Relaxed structures: Pnnm RuSb2(101) on Pm-3m BaSnO3(100)

2 cells of RuSb2(101) on 5 of BaSnO3(100), with [11-1] along [012]; the film is strained by −2.6% and −3.6% in the plane and +1.5% along its normal. The learned potential PET-MAD placed the film on the substrate, for up to three pairs of terminations. DFT then relaxed up to 6 Å on each side of the interface, with the rest of the substrate held and the rest of the film rigid, and the same atoms of each slab alone.

The interface (25 Ba, 75 O, 32 Ru, 64 Sb and 25 Sn atoms), relaxed in r2SCAN+rVV10:
221
Lattice="4.1233 8.2465 0 -8.2465 4.1233 0 0 0 56" pbc="T T F"
O -2.065 2.06 7.075
O -6.188 6.183 7.075
O -2.065 6.183 7.075
O 2.059 6.183 7.075
O -2.065 10.307 7.075
Ba -8.245 4.122 7.199
Ba -4.122 4.122 7.199
Ba 0.001 4.122 7.199
Ba -4.122 8.245 7.199
Ba 0.001 8.245 7.199
Sn -2.063 2.059 9.114
O 0 2.06 9.136
O -6.184 4.122 9.136
O -2.061 4.122 9.136
Sn -6.186 6.183 9.114
O -4.123 6.183 9.136
Sn -2.063 6.183 9.114
O 0 6.183 9.136
Sn 2.061 6.183 9.114
O -6.184 8.245 9.136
O -2.061 8.245 9.136
O 2.062 8.245 9.136
O -4.123 10.307 9.136
Sn -2.063 10.306 9.114
O 0 10.307 9.136
O -2.063 2.062 11.185
Ba -4.126 4.12 11.214
Ba -0.003 4.12 11.214
O -6.186 6.185 11.185
O -2.063 6.185 11.185
O 2.061 6.185 11.185
Ba -4.126 8.244 11.214
Ba -0.002 8.244 11.214
Ba 4.121 8.244 11.214
O -2.063 10.309 11.185
O -4.123 2.062 13.248
Sn -2.062 2.062 13.248
O 0 2.062 13.248
O -6.185 4.123 13.248
O -2.062 4.123 13.248
O 2.062 4.123 13.248
Sn -6.185 6.185 13.248
O -4.123 6.185 13.248
Sn -2.062 6.185 13.248
O 0 6.185 13.248
Sn 2.062 6.185 13.248
O -2.062 8.247 13.248
O 2.062 8.246 13.248
O -4.123 10.308 13.248
Sn -2.062 10.308 13.248
Ba 0 0 15.31
O -2.062 2.062 15.31
Ba -4.123 4.123 15.31
Ba 0 4.123 15.31
O -6.185 6.185 15.31
O -2.062 6.185 15.31
O 2.062 6.185 15.31
Ba -4.123 8.246 15.31
Ba 0 8.246 15.31
O -2.062 10.308 15.31
O -4.123 2.062 17.371
Sn -2.062 2.062 17.371
O 0 2.062 17.371
O -6.185 4.123 17.371
O -2.062 4.123 17.371
O 2.062 4.123 17.371
Sn -6.185 6.185 17.371
O -4.123 6.185 17.371
Sn -2.062 6.185 17.371
O 0 6.185 17.371
Sn 2.062 6.185 17.371
O -2.062 8.247 17.371
O 2.062 8.246 17.371
O -4.123 10.308 17.371
Sn -2.062 10.308 17.371
Ba 0 0 19.433
O -2.062 2.062 19.433
Ba -4.123 4.123 19.433
Ba 0 4.123 19.433
O -6.185 6.185 19.433
O -2.062 6.185 19.433
O 2.062 6.185 19.433
Ba -4.123 8.246 19.433
Ba 0 8.246 19.433
O -2.062 10.308 19.433
O -2.051 4.128 21.436
O -2.082 8.231 21.438
Sn -2.066 2.077 21.481
O -0.003 2.052 21.508
O -6.174 4.118 21.539
Sn -6.187 6.19 21.526
O -4.12 6.172 21.542
Sn -2.04 6.18 21.477
O 0.024 6.187 21.479
Sn 2.065 6.187 21.497
O -6.177 8.245 21.483
O 2.038 8.262 21.541
O -4.137 10.34 21.453
Sn -2.087 10.288 21.487
O -0.016 10.3 21.503
Ba -0.004 0.055 23.52
O -2.07 2.227 23.541
Ba -4.114 4.116 23.472
O -1.9 6.184 23.512
Ba -0.042 8.261 23.53
O -2.175 10.114 23.541
Ba 0.085 4.101 23.631
O 2.116 6.093 23.581
O -6.259 6.293 23.629
Ba -4.186 8.198 23.569
O -6.16 4.022 25.163
O -4.035 6.119 25.224
O 2.025 8.34 25.27
Sn -2.042 6.133 25.534
Sn -2.081 2.086 25.56
Sn 2.009 6.371 25.621
Sn -2.209 10.348 25.573
O 0.022 1.88 25.709
O -1.886 4.142 25.675
O -0.028 6.411 25.719
O -2.228 8.259 25.7
O -0.119 10.253 25.676
Sn -5.985 5.923 25.78
O 2.042 4.292 25.87
O -4.199 10.421 26.013
Sb -0.189 1.719 27.827
Sb 0.178 10.129 27.848
Sb -2.338 7.943 27.86
Sb -5.932 8.266 27.92
Ru -2.007 3.482 27.972
Ru -3.924 9.843 28.392
Ru -6.008 5.808 28.463
Ru 0.126 7.682 28.486
Sb -3.535 5.446 28.714
Sb -6.177 3.284 28.836
Sb 2.667 7.609 28.809
Sb -0.135 5.147 28.929
Sb -2.174 2.599 30.509
Sb -0.807 8.389 30.734
Sb -4.333 8.719 30.686
Sb -6.989 6.369 30.768
Ru -4.412 6.201 31.186
Ru 1.756 8.303 31.181
Ru -2.392 10.356 31.202
Ru -0.269 4.184 31.397
Sb -4.524 3.679 31.734
Sb 1.628 5.802 31.784
Sb -1.923 6.059 31.803
Sb -3.995 12.269 31.791
Sb -0.878 2.997 33.542
Sb -5.589 6.806 33.538
Sb 0.596 8.868 33.538
Sb -2.94 9.182 33.542
Ru 1.064 4.616 34.099
Ru -3.056 6.676 34.1
Ru 3.129 8.737 34.1
Ru -0.998 10.801 34.099
Sb -3.174 4.167 34.655
Sb -6.707 4.498 34.66
Sb 3.011 6.229 34.655
Sb -0.522 6.56 34.66
Sb -2.142 1.083 36.4
Sb 0.507 3.459 36.404
Sb -4.204 7.268 36.4
Sb -1.555 9.644 36.404
Ru 0.39 0.953 36.962
Ru -3.736 3.016 36.962
Ru 2.449 5.078 36.962
Ru -1.671 7.137 36.962
Sb -1.79 4.629 37.517
Sb -5.322 4.96 37.522
Sb 0.863 7.022 37.522
Sb -3.851 10.814 37.517
Sb -0.758 1.545 39.262
Sb 1.891 3.92 39.266
Sb -2.819 7.73 39.262
Sb -0.17 10.105 39.266
Ru -2.352 3.478 39.823
Ru -6.471 5.537 39.824
Ru -0.286 7.599 39.824
Ru -4.413 9.663 39.823
Sb -0.405 5.09 40.379
Sb -3.937 5.422 40.384
Sb 2.248 7.483 40.384
Sb -2.466 11.275 40.379
Sb 0.627 2.006 42.124
Sb -2.909 2.32 42.128
Sb -1.434 8.191 42.124
Sb -4.97 8.505 42.128
Ru -0.967 3.939 42.685
Ru -5.086 5.999 42.686
Ru 1.098 8.061 42.686
Ru -3.028 10.124 42.685
Sb -5.205 3.49 43.241
Sb 0.98 5.552 43.241
Sb -2.552 5.883 43.246
Sb 3.633 7.945 43.246
Sb -1.536 2.776 45.001
Sb -6.24 6.585 45
Sb -0.055 8.647 45
Sb -3.598 8.961 45.001
Ru 0.383 4.378 45.498
Ru -3.743 6.455 45.498
Ru 2.442 8.517 45.498
Ru -1.678 10.563 45.498
Sb -3.841 3.959 46.072
Sb -7.374 4.258 46.079
Sb 2.344 6.02 46.072
Sb -1.189 6.319 46.079
Sb -0.016 3.264 48.015
Sb -4.731 7.108 48.017
Sb 1.454 9.17 48.017
Sb -2.077 9.449 48.015
Ru -0.138 0.708 48.316
Ru -4.307 2.896 48.313
Ru 1.878 4.958 48.313
Ru -2.2 6.893 48.316
Sb -2.407 4.441 48.965
Sb -5.943 4.731 48.972
Sb 0.242 6.792 48.972
Sb -4.469 10.626 48.965

The strained slab of Pnnm RuSb2(101) alone (32 Ru and 64 Sb atoms), relaxed in r2SCAN+rVV10:
96
Lattice="4.1233 8.2465 0 -8.2465 4.1233 0 0 0 34.56" pbc="T T F"
Sb -0.159 1.707 6.624
Sb -3.693 2.001 6.625
Sb -2.221 7.892 6.624
Sb -5.754 8.185 6.625
Ru -1.795 3.525 7.414
Ru -5.972 5.75 7.413
Ru 0.213 7.811 7.413
Ru -3.856 9.71 7.414
Sb -6.116 3.181 7.691
Sb 0.069 5.243 7.691
Sb -3.451 5.493 7.692
Sb 2.734 7.555 7.692
Sb -2.333 2.451 9.598
Sb -7.049 6.285 9.597
Sb -0.864 8.346 9.597
Sb -4.395 8.636 9.599
Ru -0.371 4.107 10.142
Ru -4.485 6.138 10.142
Ru 1.7 8.2 10.142
Ru -2.433 10.291 10.142
Sb -4.643 3.647 10.671
Sb 1.542 5.709 10.671
Sb -1.992 6.004 10.675
Sb -4.054 12.189 10.675
Sb -0.946 2.928 12.431
Sb -5.657 6.737 12.426
Sb 0.528 8.799 12.426
Sb -3.008 9.113 12.431
Ru 0.996 4.547 12.988
Ru -3.124 6.607 12.989
Ru 3.061 8.668 12.989
Ru -1.065 10.732 12.988
Sb -3.242 4.098 13.544
Sb -6.774 4.429 13.549
Sb 2.943 6.16 13.544
Sb -0.589 6.491 13.549
Sb 0.439 3.39 15.293
Sb -4.272 7.199 15.288
Sb 1.913 9.26 15.288
Sb -1.623 9.575 15.293
Ru 0.323 0.883 15.851
Ru -3.804 2.947 15.85
Ru 2.381 5.009 15.85
Ru -1.739 7.068 15.851
Sb -1.857 4.56 16.406
Sb -5.389 4.891 16.411
Sb 0.796 6.953 16.411
Sb -3.919 10.745 16.406
Sb -0.825 1.476 18.151
Sb 1.824 3.851 18.155
Sb -2.887 7.66 18.151
Sb -0.238 10.036 18.155
Ru -2.419 3.409 18.712
Ru -6.539 5.468 18.713
Ru -0.354 7.53 18.713
Ru -4.481 9.594 18.712
Sb -0.472 5.021 19.268
Sb -4.004 5.353 19.273
Sb 2.18 7.414 19.273
Sb -2.534 11.206 19.268
Sb 0.56 1.937 21.012
Sb -2.976 2.251 21.017
Sb -1.502 8.122 21.012
Sb -5.038 8.436 21.017
Ru -1.034 3.87 21.574
Ru -5.154 5.93 21.575
Ru 1.031 7.992 21.575
Ru -3.096 10.055 21.574
Sb -5.272 3.421 22.13
Sb 0.913 5.483 22.13
Sb -2.62 5.814 22.135
Sb 3.565 7.876 22.135
Sb -1.604 2.707 23.89
Sb -6.308 6.516 23.889
Sb -0.123 8.578 23.889
Sb -3.665 8.892 23.89
Ru 0.316 4.309 24.387
Ru -3.811 6.386 24.387
Ru 2.374 8.448 24.387
Ru -1.746 10.494 24.387
Sb -3.908 3.89 24.961
Sb -7.442 4.189 24.968
Sb 2.276 5.951 24.961
Sb -1.257 6.25 24.968
Sb -0.083 3.195 26.904
Sb -4.798 7.039 26.906
Sb 1.387 9.101 26.906
Sb -2.145 9.38 26.904
Ru -0.206 0.639 27.205
Ru -4.374 2.827 27.202
Ru 1.81 4.889 27.202
Ru -2.268 6.824 27.205
Sb -2.475 4.372 27.854
Sb -6.011 4.661 27.861
Sb 0.174 6.723 27.861
Sb -4.537 10.557 27.854

The interface (25 Ba, 75 O, 32 Ru, 64 Sb and 25 Sn atoms), relaxed in r2SCAN+rVV10:
221
Lattice="4.1233 8.2465 0 -8.2465 4.1233 0 0 0 56" pbc="T T F"
Sn -2.063 2.06 6.822
O -0.001 2.059 6.804
O -6.182 4.122 6.804
O -2.059 4.122 6.804
Sn -6.187 6.184 6.822
O -4.124 6.182 6.804
Sn -2.063 6.184 6.822
O -0.001 6.182 6.804
Sn 2.06 6.184 6.822
O -6.182 8.245 6.804
O -2.059 8.245 6.804
O 2.064 8.245 6.804
O -4.124 10.306 6.804
Sn -2.063 10.307 6.822
O -0.001 10.306 6.804
O -2.062 2.061 8.848
Ba -4.125 4.12 8.795
Ba -0.002 4.12 8.795
O -6.185 6.184 8.848
O -2.062 6.184 8.848
O 2.062 6.184 8.848
Ba -4.125 8.243 8.795
Ba -0.002 8.243 8.795
Ba 4.122 8.243 8.795
O -2.062 10.307 8.848
O -4.123 2.061 10.905
Sn -2.061 2.06 10.91
O 0.001 2.061 10.905
O -6.183 4.122 10.905
O -2.059 4.122 10.905
Sn -6.184 6.183 10.91
O -4.123 6.184 10.905
Sn -2.061 6.183 10.91
O 0.001 6.184 10.905
Sn 2.062 6.183 10.91
O -6.183 8.245 10.905
O -2.059 8.245 10.905
O 2.064 8.245 10.905
O -4.122 10.308 10.905
Sn -2.061 10.306 10.91
Ba 0 0 12.965
O -2.062 2.062 12.965
Ba -4.123 4.123 12.965
Ba 0 4.123 12.965
O -6.185 6.185 12.965
O -2.062 6.185 12.965
O 2.062 6.185 12.965
Ba -4.123 8.246 12.965
Ba 0 8.246 12.965
O -2.062 10.308 12.965
O -4.123 2.062 15.027
Sn -2.062 2.062 15.027
O 0 2.062 15.027
O -6.185 4.123 15.027
O -2.062 4.123 15.027
O 2.062 4.123 15.027
Sn -6.185 6.185 15.027
O -4.123 6.185 15.027
Sn -2.062 6.185 15.027
O 0 6.185 15.027
Sn 2.062 6.185 15.027
O -2.062 8.247 15.027
O 2.062 8.246 15.027
O -4.123 10.308 15.027
Sn -2.062 10.308 15.027
Ba 0 0 17.088
O -2.062 2.062 17.088
Ba -4.123 4.123 17.088
Ba 0 4.123 17.088
O -6.185 6.185 17.088
O -2.062 6.185 17.088
O 2.062 6.185 17.088
Ba -4.123 8.246 17.088
Ba 0 8.246 17.088
O -2.062 10.308 17.088
O -4.123 2.062 19.15
Sn -2.062 2.062 19.15
O 0 2.062 19.15
O -6.185 4.123 19.15
O -2.062 4.123 19.15
O 2.062 4.123 19.15
Sn -6.185 6.185 19.15
O -4.123 6.185 19.15
Sn -2.062 6.185 19.15
O 0 6.185 19.15
Sn 2.062 6.185 19.15
O -2.062 8.247 19.15
O 2.062 8.246 19.15
O -4.123 10.308 19.15
Sn -2.062 10.308 19.15
O -2.021 2.102 21.202
Ba -8.24 4.128 21.178
Ba -4.123 4.127 21.191
Ba -0.001 4.124 21.198
O 2.016 6.133 21.208
O -6.149 6.193 21.221
O -2.098 6.18 21.223
Ba -4.124 8.238 21.194
Ba -0.008 8.235 21.18
O -2.061 10.303 21.201
O 2.057 8.245 23.142
Sn -2.054 2.076 23.249
O -4.12 10.312 23.166
Sn -2.065 10.297 23.249
O -0.005 10.304 23.169
O 0.039 2.087 23.288
O -2.074 4.143 23.295
O -6.175 4.156 23.285
Sn -6.16 6.192 23.307
Sn -2.093 6.166 23.313
O -0.039 6.154 23.311
Sn 2.056 6.168 23.26
O -6.17 8.217 23.331
O -2.072 8.198 23.293
O -4.131 6.177 23.418
Ba 4.079 8.246 25.094
Ba 0.075 8.262 25.108
O -2.099 2.034 25.248
O -2.053 10.294 25.248
Ba -4.168 3.911 25.306
Ba 0 4.123 25.328
O 2.107 6.226 25.257
Ba -4.099 8.432 25.336
O -2.076 6.119 25.513
O -6.232 6.198 25.554
Sb -2.31 5.961 27.66
Sb -5.982 6.099 27.712
Sb 3.683 7.822 28.308
Sb 0.203 8.219 28.391
Ru -4.067 7.628 28.633
Ru -6.174 3.688 28.706
Ru 0.025 5.737 28.736
Ru -1.986 1.525 28.841
Sb -0.102 3.192 29.034
Sb -3.636 3.498 28.96
Sb 2.517 5.392 29.132
Sb -2.237 9.399 29.061
Sb -4.528 6.613 30.894
Sb -7.153 4.277 30.966
Sb -1.024 6.284 30.952
Sb 1.655 8.672 31.06
Ru -0.495 2.076 31.494
Ru -4.618 4.123 31.469
Ru 1.55 6.154 31.532
Ru -2.583 8.248 31.509
Sb 1.418 3.667 32.049
Sb -2.134 3.954 32.034
Sb -0.673 9.872 32.045
Sb -4.188 10.175 32.049
Sb -1.087 0.894 33.799
Sb -5.798 4.703 33.794
Sb 0.387 6.765 33.794
Sb -3.149 7.079 33.799
Ru 0.855 2.513 34.356
Ru -3.265 4.573 34.357
Ru 2.92 6.634 34.357
Ru -1.207 8.698 34.356
Sb -3.383 2.064 34.912
Sb -0.73 4.457 34.917
Sb -5.445 8.249 34.912
Sb -2.792 10.642 34.917
Sb 0.298 1.356 36.661
Sb -4.413 5.165 36.656
Sb 1.772 7.226 36.656
Sb -1.764 7.54 36.661
Ru -1.88 5.034 37.219
Ru -6.007 7.098 37.218
Ru 0.178 9.159 37.218
Ru -3.942 11.219 37.219
Sb -1.998 2.526 37.774
Sb -5.53 2.857 37.779
Sb 0.654 4.919 37.779
Sb -4.06 8.71 37.774
Sb -3.028 5.626 39.518
Sb -6.564 5.941 39.523
Sb 3.157 7.688 39.518
Sb -0.379 8.002 39.523
Ru -2.56 1.375 40.08
Ru -6.68 3.434 40.081
Ru -0.495 5.496 40.081
Ru -4.622 7.56 40.08
Sb -0.613 2.987 40.636
Sb -4.146 3.319 40.641
Sb 2.039 5.38 40.641
Sb -2.675 9.172 40.636
Sb -7.828 4.026 42.38
Sb -1.643 6.088 42.38
Sb -5.179 6.402 42.385
Sb 1.006 8.464 42.385
Ru -1.175 1.836 42.942
Ru -5.295 3.896 42.943
Ru 0.89 5.958 42.943
Ru -3.237 8.021 42.942
Sb 0.771 3.449 43.498
Sb -2.761 3.78 43.503
Sb -1.29 9.634 43.498
Sb -4.822 9.965 43.503
Sb -6.449 4.482 45.257
Sb -0.264 6.544 45.257
Sb -3.806 6.858 45.258
Sb 2.379 8.92 45.258
Ru 0.175 2.275 45.754
Ru -3.952 4.352 45.755
Ru 2.233 6.414 45.755
Ru -1.887 8.46 45.754
Sb -1.398 4.216 46.336
Sb -6.111 8.04 46.329
Sb 0.074 10.102 46.329
Sb -3.459 10.401 46.336
Sb -0.224 1.161 48.272
Sb -4.939 5.005 48.274
Sb 1.245 7.067 48.274
Sb -2.286 7.346 48.272
Ru -2.409 4.79 48.573
Ru -6.577 6.978 48.57
Ru -0.392 9.04 48.57
Ru -4.47 10.975 48.573
Sb -2.616 2.338 49.222
Sb 0.033 4.689 49.228
Sb -4.678 8.523 49.222
Sb -2.029 10.874 49.228
